Relaxed structures: SrIr2Si2

A uniaxial stress strained SrIr2Si2 along [100]. Positive strain is tensile. Indices refer to the conventional cell of the ordered crystal (I4/mmm). The atoms and the rest of the lattice relaxed, so that the only stress is the imposed one.

SrIr2Si2 (I4/mmm), relaxed in PBEsol (VASP):
{"group": "I4/mmm", "cell": {"a": 4.112, "c": 10.322}, "sites": [["Ir", "4d", 0, 0.5, 0.25], ["Si", "4e", 0, 0, 0.3695], ["Sr", "2a", 0, 0, 0]]}

SrIr2Si2 (I4/mmm), relaxed in WC (GPAW):
{"group": "I4/mmm", "cell": {"a": 4.119, "c": 10.352}, "sites": [["Ir", "4d", 0, 0.5, 0.25], ["Si", "4e", 0, 0, 0.3694], ["Sr", "2a", 0, 0, 0]]}

SrIr2Si2 (I4/mmm), relaxed in vdW-DF-C09 (SIESTA):
{"group": "I4/mmm", "cell": {"a": 4.129, "c": 10.274}, "sites": [["Ir", "4d", 0, 0.5, 0.25], ["Si", "4e", 0, 0, 0.3712], ["Sr", "2a", 0, 0, 0]]}

SrIr2Si2 (I4/mmm), -3% uniaxial strain along [100], relaxed in r2SCAN (VASP):
{"group": "Immm", "cell": {"a": 4.011, "b": 4.175, "c": 10.576}, "sites": [["Ir", "4j", 0, 0.5, 0.2519], ["Si", "4i", 0, 0, 0.3666], ["Sr", "2a", 0, 0, 0]]}

SrIr2Si2 (I4/mmm), -3% uniaxial strain along [100], relaxed in PBEsol (VASP):
{"group": "Immm", "cell": {"a": 3.989, "b": 4.154, "c": 10.417}, "sites": [["Ir", "4j", 0, 0.5, 0.252], ["Si", "4i", 0, 0, 0.37], ["Sr", "2a", 0, 0, 0]]}

SrIr2Si2 (I4/mmm), -3% uniaxial strain along [100], relaxed in vdW-DF-C09 (SIESTA):
{"group": "Immm", "cell": {"a": 4.005, "b": 4.17, "c": 10.369}, "sites": [["Ir", "4j", 0, 0.5, 0.2519], ["Si", "4i", 0, 0, 0.3717], ["Sr", "2a", 0, 0, 0]]}

SrIr2Si2 (I4/mmm), -1.5% uniaxial strain along [100], relaxed in r2SCAN (VASP):
{"group": "Immm", "cell": {"a": 4.073, "b": 4.154, "c": 10.521}, "sites": [["Ir", "4j", 0, 0.5, 0.2509], ["Si", "4i", 0, 0, 0.3664], ["Sr", "2a", 0, 0, 0]]}

SrIr2Si2 (I4/mmm), -1.5% uniaxial strain along [100], relaxed in PBEsol (VASP):
{"group": "Immm", "cell": {"a": 4.05, "b": 4.132, "c": 10.367}, "sites": [["Ir", "4j", 0, 0.5, 0.2509], ["Si", "4i", 0, 0, 0.3697], ["Sr", "2a", 0, 0, 0]]}

SrIr2Si2 (I4/mmm), -1.5% uniaxial strain along [100], relaxed in vdW-DF-C09 (SIESTA):
{"group": "Immm", "cell": {"a": 4.067, "b": 4.149, "c": 10.319}, "sites": [["Ir", "4j", 0, 0.5, 0.2509], ["Si", "4i", 0, 0, 0.3714], ["Sr", "2a", 0, 0, 0]]}

SrIr2Si2 (I4/mmm), +1.5% uniaxial strain along [100], relaxed in r2SCAN (VASP):
{"group": "Immm", "cell": {"a": 4.116, "b": 4.197, "c": 10.424}, "sites": [["Ir", "4j", 0, 0.5, 0.2508], ["Si", "4i", 0, 0, 0.3663], ["Sr", "2a", 0, 0, 0]]}

SrIr2Si2 (I4/mmm), +1.5% uniaxial strain along [100], relaxed in PBEsol (VASP):
{"group": "Immm", "cell": {"a": 4.093, "b": 4.174, "c": 10.28}, "sites": [["Ir", "4j", 0, 0.5, 0.2508], ["Si", "4i", 0, 0, 0.3694], ["Sr", "2a", 0, 0, 0]]}

SrIr2Si2 (I4/mmm), +1.5% uniaxial strain along [100], relaxed in vdW-DF-C09 (SIESTA):
{"group": "Immm", "cell": {"a": 4.109, "b": 4.191, "c": 10.235}, "sites": [["Ir", "4j", 0, 0.5, 0.2508], ["Si", "4i", 0, 0, 0.3711], ["Sr", "2a", 0, 0, 0]]}

SrIr2Si2 (I4/mmm), +3% uniaxial strain along [100], relaxed in r2SCAN (VASP):
{"group": "Immm", "cell": {"a": 4.099, "b": 4.259, "c": 10.377}, "sites": [["Ir", "4j", 0, 0.5, 0.2514], ["Si", "4i", 0, 0, 0.3664], ["Sr", "2a", 0, 0, 0]]}

SrIr2Si2 (I4/mmm), +3% uniaxial strain along [100], relaxed in PBEsol (VASP):
{"group": "Immm", "cell": {"a": 4.074, "b": 4.235, "c": 10.242}, "sites": [["Ir", "4j", 0, 0.5, 0.2516], ["Si", "4i", 0, 0, 0.3694], ["Sr", "2a", 0, 0, 0]]}

SrIr2Si2 (I4/mmm), +3% uniaxial strain along [100], relaxed in WC (GPAW):
{"group": "Immm", "cell": {"a": 4.081, "b": 4.243, "c": 10.269}, "sites": [["Ir", "4j", 0, 0.5, 0.2515], ["Si", "4i", 0, 0, 0.3693], ["Sr", "2a", 0, 0, 0]]}

SrIr2Si2 (I4/mmm), +3% uniaxial strain along [100], relaxed in vdW-DF-C09 (SIESTA):
{"group": "Immm", "cell": {"a": 4.089, "b": 4.253, "c": 10.2}, "sites": [["Ir", "4j", 0, 0.5, 0.2515], ["Si", "4i", 0, 0, 0.3709], ["Sr", "2a", 0, 0, 0]]}

SrIr2Si2 (I4/mmm), +3% uniaxial strain along [100], other dimensions held, relaxed in r2SCAN (VASP):
{"group": "Immm", "cell": {"a": 4.135, "b": 4.259, "c": 10.471}, "sites": [["Ir", "4j", 0, 0.5, 0.2511], ["Si", "4i", 0, 0, 0.3648], ["Sr", "2a", 0, 0, 0]]}

SrIr2Si2 (I4/mmm), +3% uniaxial strain along [100], other dimensions held, relaxed in PBEsol (VASP):
{"group": "Immm", "cell": {"a": 4.112, "b": 4.235, "c": 10.322}, "sites": [["Ir", "4j", 0, 0.5, 0.2511], ["Si", "4i", 0, 0, 0.368], ["Sr", "2a", 0, 0, 0]]}

SrIr2Si2 (I4/mmm), +3% uniaxial strain along [100], other dimensions held, relaxed in vdW-DF-C09 (SIESTA):
{"group": "Immm", "cell": {"a": 4.129, "b": 4.253, "c": 10.274}, "sites": [["Ir", "4j", 0, 0.5, 0.2511], ["Si", "4i", 0, 0, 0.3698], ["Sr", "2a", 0, 0, 0]]}
